Relaxed crystal structures

ZrAu4 (Pnma), relaxed in r2SCAN:
{"group": "Pnma", "cell": {"a": 5.073, "b": 4.926, "c": 14.46}, "sites": [["Zr", "4c", 0.1563, 0.25, 0.0982], ["Au", "4c", 0.1564, 0.25, 0.2985], ["Au", "4c", 0.1611, 0.25, 0.4996], ["Au", "4c", 0.1606, 0.25, 0.8991], ["Au", "4c", 0.1769, 0.25, 0.6965]]}

BaZn2Sb2 (Pnma), no spin, relaxed in r2SCAN:
{"group": "Pnma", "cell": {"a": 10.632, "b": 4.519, "c": 11.62}, "sites": [["Ba", "4c", 0.2455, 0.25, 0.3232], ["Zn", "4c", 0.0508, 0.25, 0.6201], ["Zn", "4c", 0.0992, 0.25, 0.0498], ["Sb", "4c", 0.4771, 0.25, 0.6604], ["Sb", "4c", 0.3506, 0.25, 0.0379]]}

BaAl2Si2 (Pnma), relaxed in r2SCAN:
{"group": "Pnma", "cell": {"a": 10.155, "b": 4.234, "c": 10.898}, "sites": [["Ba", "4c", 0.2477, 0.25, 0.3249], ["Al", "4c", 0.0408, 0.25, 0.6176], ["Al", "4c", 0.1005, 0.25, 0.0472], ["Si", "4c", 0.477, 0.25, 0.656], ["Si", "4c", 0.3539, 0.25, 0.0411]]}

BaZn2Bi2 (Pnma), relaxed in r2SCAN:
{"group": "Pnma", "cell": {"a": 10.779, "b": 4.642, "c": 11.935}, "sites": [["Ba", "4c", 0.2561, 0.25, 0.317], ["Zn", "4c", 0.0608, 0.25, 0.6196], ["Zn", "4c", 0.091, 0.25, 0.0403], ["Bi", "4c", 0.4635, 0.25, 0.6668], ["Bi", "4c", 0.3475, 0.25, 0.0289]]}

BaCd2Bi2 (Pnma), relaxed in r2SCAN:
{"group": "Pnma", "cell": {"a": 11.3, "b": 4.844, "c": 12.357}, "sites": [["Ba", "4c", 0.2669, 0.25, 0.3065], ["Cd", "4c", 0.0761, 0.25, 0.609], ["Cd", "4c", 0.0767, 0.25, 0.0378], ["Bi", "4c", 0.4541, 0.25, 0.6819], ["Bi", "4c", 0.3331, 0.25, 0.0104]]}

BaHg2Sb2 (Pnma), relaxed in r2SCAN:
{"group": "Pnma", "cell": {"a": 10.983, "b": 4.766, "c": 12.135}, "sites": [["Ba", "4c", 0.2595, 0.25, 0.312], ["Hg", "4c", 0.0929, 0.25, 0.6247], ["Hg", "4c", 0.0867, 0.25, 0.0405], ["Sb", "4c", 0.4565, 0.25, 0.6786], ["Sb", "4c", 0.3422, 0.25, 0.0148]]}

BaHgZnSb2 (Pnma), relaxed in r2SCAN:
{"group": "Pnma", "cell": {"a": 10.772, "b": 4.648, "c": 11.944}, "sites": [["Ba", "4c", 0.2431, 0.25, 0.3114], ["Hg", "4c", 0.0766, 0.25, 0.6293], ["Zn", "4c", 0.0909, 0.25, 0.0427], ["Sb", "4c", 0.466, 0.25, 0.6572], ["Sb", "4c", 0.3373, 0.25, 0.0227]]}

BaHgZnSb2 (Pnma), relaxed in r2SCAN:
{"group": "Pnma", "cell": {"a": 10.925, "b": 4.657, "c": 11.946}, "sites": [["Ba", "4c", 0.2467, 0.25, 0.3313], ["Zn", "4c", 0.0507, 0.25, 0.6185], ["Hg", "4c", 0.1062, 0.25, 0.0631], ["Sb", "4c", 0.4896, 0.25, 0.669], ["Sb", "4c", 0.3624, 0.25, 0.041]]}

BaHgCdSb2 (Pnma), relaxed in r2SCAN:
{"group": "Pnma", "cell": {"a": 11.039, "b": 4.761, "c": 12.184}, "sites": [["Ba", "4c", 0.2592, 0.25, 0.3125], ["Cd", "4c", 0.0719, 0.25, 0.613], ["Hg", "4c", 0.0844, 0.25, 0.045], ["Sb", "4c", 0.4616, 0.25, 0.6777], ["Sb", "4c", 0.3389, 0.25, 0.0192]]}

BaCdZnBi2 (Pnma), no spin, relaxed in r2SCAN:
{"group": "Pnma", "cell": {"a": 10.965, "b": 4.76, "c": 12.197}, "sites": [["Ba", "4c", 0.2602, 0.25, 0.3116], ["Cd", "4c", 0.0672, 0.25, 0.6178], ["Zn", "4c", 0.0801, 0.25, 0.0373], ["Bi", "4c", 0.4548, 0.25, 0.6649], ["Bi", "4c", 0.3307, 0.25, 0.0188]]}

BaHgCdBi2 (Pnma), relaxed in r2SCAN:
{"group": "Pnma", "cell": {"a": 11.226, "b": 4.879, "c": 12.267}, "sites": [["Ba", "4c", 0.2713, 0.25, 0.308], ["Hg", "4c", 0.1016, 0.25, 0.6233], ["Cd", "4c", 0.0799, 0.25, 0.0353], ["Bi", "4c", 0.4483, 0.25, 0.6829], ["Bi", "4c", 0.3383, 0.25, 0.0054]]}

BaZn2Bi2 (I4/mmm), no spin, relaxed in r2SCAN:
{"group": "I4/mmm", "cell": {"a": 4.478, "c": 14.685}, "sites": [["Ba", "2a", 0, 0, 0], ["Zn", "4d", 0, 0.5, 0.25], ["Bi", "4e", 0, 0, 0.3676]]}
